Crystal record: SnB2TiS6 (R-3)

This crystal was modelled from SnB2TiO6 (R-3; itself a constructed crystal) by replacing O by S.

How was it computed?
HSE06: hybrid DFT, gave the structure
r2SCAN: meta-GGA DFT, relaxed for itself
SevenNet-l3i5: machine-learned potential, relaxed for itself
PBEsol: plane-wave DFT, relaxed for itself

Computing times, on virtual CPUs of a shared AMD EPYC server
Method | k-points | One run
HSE06 | 5×5×5 | 66 s on 2 CPUs
PBEsol | 5×5×5 | 19 s on 1 CPU
r2SCAN | 5×5×5 | 29 s on 1 CPU
SevenNet-l3i5 | n/a | under 1 s on 1 CPU
PBEsol+DMFT (w2dynamics) | 6×6×6 | not given
One run is the wall time to compute the 10-atom cell from scratch, at fixed geometry with those k-points, plus any analysis of its bands, orbitals and charges, which differs between methods. DMFT's k-points and times are for primitive cells, which can have fewer atoms, and one run covers its bands and all the iterations of its loop.

The formation energy's elemental references include the S8 molecule.

Where are the atoms?
data_SnB2TiS6
_symmetry_space_group_name_H-M 'R-3'
_symmetry_Int_Tables_number 148
_cell_length_a 5.98
_cell_length_b 5.98
_cell_length_c 19.619
_cell_angle_alpha 90
_cell_angle_beta 90
_cell_angle_gamma 120
loop_
_atom_site_label
_atom_site_fract_x
_atom_site_fract_y
_atom_site_fract_z
B1 0 0 0.2648
S1 0.3477 0.0507 0.074
Ti1 0 0 0
Sn1 0 0 0.5

Ti has 6 S at 2.43 Å; Sn has 6 S at 2.90 Å; B has 3 S at 1.81 Å.

What does the calculation predict?
Property | Method and value
Band gap (eV) | HSE06 gives 1.02, r2SCAN gives 0.38, PBEsol gives 0.12
Formation energy (eV/atom) | HSE06 gives −0.621, r2SCAN gives −0.699, SevenNet-l3i5 gives −0.584, PBEsol gives −0.602
Volume per atom (Å³) | HSE06 gives 20.26, r2SCAN gives 20.15, SevenNet-l3i5 gives 20.29, PBEsol gives 19.52
Bulk modulus (GPa) | SevenNet-l3i5 gives 44, PBEsol gives 55
Harmonic-mean electron mass (m_e) | r2SCAN gives 0.426
Harmonic-mean hole mass (m_e) | r2SCAN gives 0.43

In HSE06 the gap is indirect. Dynamical mean-field theory (PBEsol+DMFT in w2dynamics; U = 3.7 eV and J = 0.57 eV on Ti d; a static U of 3 eV on S p) describes the paramagnet at 600 K. Such results depend on U and J, and a gap is typically 0.6 eV off. The paramagnet is an insulator, whose states are 7% Ti d just below the gap and 76% just above. It has a gap of about 0.5 eV and no large unscreened d moment.

What is known of its stability?
At 0 K, HSE06 finds no imaginary vibration at the zone centre.